Relaxed crystal structures

Nb3GaSi (Cmmm), relaxed in r2SCAN:
{"group": "Cmmm", "cell": {"a": 9.596, "b": 9.717, "c": 3.495}, "sites": [["Nb", "4e", 0.25, 0.25, 0], ["Nb", "4h", 0.1668, 0, 0.5], ["Nb", "4j", 0, 0.3179, 0.5], ["Ga", "4g", 0.3731, 0, 0], ["Si", "4i", 0, 0.1248, 0]]}

Nb3GaSi (Pmc21), relaxed in r2SCAN:
{"group": "Pmc2_1", "cell": {"a": 3.508, "b": 6.836, "c": 6.801}, "sites": [["Nb", "2a", 0, 0.7457, 0], ["Nb", "2b", 0.5, 0.9123, 0.6793], ["Nb", "2b", 0.5, 0.5704, 0.3279], ["Ga", "2a", 0, 0.1226, 0.8748], ["Si", "2a", 0, 0.3769, 0.1268]]}
